Relaxed structures: P-3m1 TiSe2(0001) on Pm-3m ZrRu(111)

7 cells of TiSe2(0001) on 4 of ZrRu(111), with [41-50] along [10-1]; the film is strained by −1.9% and −1.9% in the plane and +1.7% along its normal. The learned potential PET-MAD placed the film on the substrate, for up to three pairs of terminations. DFT then relaxed up to 6 Å on each side of the interface, with the rest of the substrate held and the rest of the film rigid, and the same atoms of each slab alone.

The interface (28 Ru, 28 Se, 14 Ti and 28 Zr atoms), relaxed in r2SCAN+rVV10:
98
Lattice="9.204 0 0 -4.602 7.9709 0 0 0 35.84" pbc="T T F"
Zr 0.001 2.656 6.529
Zr 4.603 2.656 6.529
Zr -2.3 6.641 6.529
Zr 2.302 6.641 6.529
Ru 2.299 1.324 7.475
Ru 6.901 1.324 7.475
Ru -0.002 5.309 7.475
Ru 4.6 5.309 7.475
Zr 2.3 3.983 8.223
Zr 6.902 3.983 8.223
Zr -0.001 7.969 8.223
Zr 4.601 7.969 8.223
Ru -0.002 2.654 9.197
Ru 4.6 2.654 9.197
Ru -2.303 6.64 9.197
Ru 2.299 6.64 9.197
Zr 2.3 1.328 10.152
Zr 6.902 1.328 10.152
Zr -0.001 5.313 10.152
Zr 4.601 5.313 10.152
Ru 2.3 3.984 11.097
Ru 6.902 3.984 11.097
Ru -0.001 7.969 11.097
Ru 4.601 7.969 11.097
Zr 0 2.657 12.049
Zr 4.602 2.657 12.049
Zr -2.301 6.642 12.049
Zr 2.301 6.642 12.049
Ru 2.301 1.328 12.988
Ru 6.903 1.328 12.988
Ru 0 5.314 12.988
Ru 4.602 5.314 12.988
Zr 0.003 0.015 13.948
Zr -2.297 3.986 13.936
Zr 2.316 3.977 13.951
Zr -0.012 7.963 13.951
Ru 2.302 6.644 14.82
Ru -0.008 2.662 14.856
Ru 4.606 2.664 14.856
Ru -2.297 6.633 14.855
Zr 2.3 1.328 15.841
Zr 6.864 1.363 15.809
Zr -0.004 5.262 15.819
Zr 4.651 5.337 15.81
Ru -0.001 0.06 16.628
Ru 2.353 3.964 16.636
Ru -0.045 7.944 16.633
Ru -2.303 3.988 16.686
Zr 2.303 6.657 17.562
Zr -0.087 2.567 17.834
Zr 4.559 2.784 17.837
Zr -2.177 6.609 17.837
Ru 6.506 1.197 18.395
Ru 2.297 1.323 18.437
Ru 0.343 5.06 18.41
Ru 4.653 5.735 18.397
Se 1.612 3.315 20.032
Se -3.674 7.707 20.034
Se 4.354 0.946 20.052
Se 2.291 6.646 20.249
Se 7.622 2.217 20.299
Se 5.001 4.259 20.3
Se -1.13 5.502 20.297
Ti 0.423 1.679 21.716
Ti 3.555 2.797 21.738
Ti -1.705 7.489 21.732
Ti 6.329 0.597 21.851
Ti 0.916 5.204 21.859
Ti 4.24 6.192 21.853
Ti -2.296 3.987 21.977
Se 8.272 0.201 23.309
Se 2.303 1.338 23.334
Se 5.525 2.44 23.349
Se -0.261 3.58 23.342
Se 2.929 4.712 23.319
Se 0.3 7.079 23.317
Se -2.963 5.953 23.353
Se 4.273 0.962 26.339
Se 7.56 2.101 26.339
Se 1.643 3.24 26.339
Se 4.93 4.378 26.339
Se -0.987 5.517 26.339
Se 2.3 6.656 26.339
Se -3.616 7.795 26.339
Ti 6.254 0.574 27.884
Ti 0.337 1.712 27.884
Ti 3.624 2.851 27.884
Ti -2.293 3.99 27.884
Ti 0.994 5.128 27.884
Ti 4.282 6.267 27.884
Ti -1.635 7.406 27.884
Se 8.219 0.204 29.428
Se 2.302 1.342 29.428
Se 5.589 2.481 29.428
Se -0.328 3.62 29.428
Se 2.959 4.759 29.428
Se -2.957 5.897 29.428
Se 0.33 7.036 29.428

The strained slab of P-3m1 TiSe2(0001) alone (28 Se and 14 Ti atoms), relaxed in r2SCAN+rVV10:
42
Lattice="9.204 0 0 -4.602 7.9709 0 0 0 22.4" pbc="T T F"
Se 4.293 0.969 6.516
Se 7.58 2.107 6.516
Se 1.664 3.247 6.516
Se 4.951 4.385 6.516
Se -0.966 5.523 6.516
Se 2.321 6.662 6.516
Se -3.595 7.801 6.516
Ti 6.258 0.586 8.066
Ti 0.34 1.725 8.065
Ti 3.628 2.864 8.068
Ti -2.289 4.004 8.067
Ti 0.997 5.141 8.066
Ti 4.285 6.28 8.067
Ti -1.631 7.42 8.067
Se 8.232 0.202 9.61
Se 2.315 1.341 9.61
Se 5.603 2.479 9.61
Se -0.314 3.618 9.61
Se 2.972 4.757 9.61
Se -2.945 5.896 9.611
Se 0.343 7.034 9.61
Se 4.287 0.965 12.672
Se 7.574 2.104 12.672
Se 1.657 3.242 12.672
Se 4.944 4.381 12.672
Se -0.973 5.52 12.672
Se 2.315 6.658 12.672
Se -3.602 7.797 12.672
Ti 6.268 0.576 14.217
Ti 0.351 1.715 14.217
Ti 3.638 2.853 14.217
Ti -2.278 3.992 14.217
Ti 1.009 5.131 14.217
Ti 4.296 6.27 14.217
Ti -1.621 7.408 14.217
Se 8.233 0.206 15.762
Se 2.316 1.345 15.762
Se 5.603 2.484 15.762
Se -0.313 3.622 15.762
Se 2.974 4.761 15.762
Se -2.943 5.9 15.762
Se 0.344 7.038 15.762

The interface (28 Ru, 28 Se, 14 Ti and 28 Zr atoms), relaxed in r2SCAN+rVV10:
98
Lattice="9.204 0 0 -4.602 7.9709 0 0 0 36" pbc="T T F"
Ru 2.299 1.32 6.538
Ru 6.901 1.32 6.538
Ru -0.002 5.306 6.538
Ru 4.6 5.306 6.538
Zr 2.302 3.979 7.102
Zr 6.904 3.979 7.102
Zr 0.001 7.964 7.102
Zr 4.603 7.964 7.102
Ru -0.001 2.655 8.124
Ru 4.601 2.655 8.124
Ru -2.302 6.64 8.124
Ru 2.3 6.64 8.124
Zr 2.302 1.326 8.999
Zr 6.904 1.326 8.999
Zr 0.001 5.312 8.999
Zr 4.603 5.312 8.999
Ru 2.3 3.983 9.937
Ru 6.902 3.983 9.937
Ru -0.001 7.969 9.937
Ru 4.601 7.969 9.937
Zr 0.001 2.657 10.87
Zr 4.603 2.657 10.87
Zr -2.3 6.642 10.87
Zr 2.302 6.642 10.87
Ru 2.301 1.328 11.832
Ru 6.903 1.328 11.832
Ru 0 5.314 11.832
Ru 4.602 5.314 11.832
Zr 0 0 12.771
Zr 4.602 0 12.771
Zr -2.301 3.985 12.771
Zr 2.301 3.985 12.771
Ru 2.308 6.643 13.644
Ru 0.013 2.649 13.705
Ru 4.599 2.65 13.703
Ru -2.297 6.65 13.7
Zr 6.907 1.38 14.636
Zr -0.042 5.285 14.628
Zr 4.65 5.283 14.629
Zr 2.308 1.328 14.695
Ru 9.193 0.006 15.568
Ru -2.295 3.977 15.597
Ru 2.314 3.989 15.567
Ru 0.007 7.958 15.564
Zr 2.303 6.641 16.311
Zr 0.059 2.644 16.598
Zr 4.575 2.614 16.597
Zr -2.317 6.686 16.587
Ru 6.867 1.312 17.297
Ru 0.036 5.277 17.268
Ru 4.622 5.343 17.271
Ru 2.32 1.297 17.372
Zr 2.404 4.368 18.414
Zr 0.249 7.672 18.419
Zr 4.237 7.852 18.411
Zr -2.301 4.011 18.491
Se 2.289 6.652 20.245
Se 7.544 2.017 20.262
Se 4.848 4.408 20.284
Se -0.948 5.566 20.299
Se 4.15 1.086 20.533
Se 1.57 3.09 20.544
Se -3.475 7.823 20.551
Ti 8.207 0.214 21.969
Ti 5.627 2.502 21.968
Ti -0.396 3.664 21.971
Ti 2.962 4.733 21.968
Ti -2.983 5.839 21.985
Ti 0.287 7.043 21.979
Ti 2.275 1.34 22.245
Se 6.229 0.58 23.494
Se 6.88 3.999 23.528
Se 0.969 5.146 23.49
Se 4.233 6.285 23.498
Se 0.229 1.737 23.569
Se 3.642 2.916 23.567
Se -1.635 7.352 23.583
Se 4.246 0.969 26.569
Se 7.533 2.108 26.569
Se 1.616 3.246 26.569
Se 4.903 4.385 26.569
Se -1.014 5.524 26.569
Se 2.273 6.662 26.569
Se -3.643 7.801 26.569
Ti 8.187 0.197 28.114
Ti 2.27 1.336 28.114
Ti 5.557 2.475 28.114
Ti -0.36 3.613 28.114
Ti 2.927 4.752 28.114
Ti -2.989 5.891 28.114
Ti 0.298 7.03 28.114
Se 6.219 0.588 29.659
Se 0.302 1.727 29.659
Se 3.59 2.866 29.659
Se 6.877 4.004 29.659
Se 0.96 5.143 29.659
Se 4.247 6.282 29.659
Se -1.67 7.42 29.659
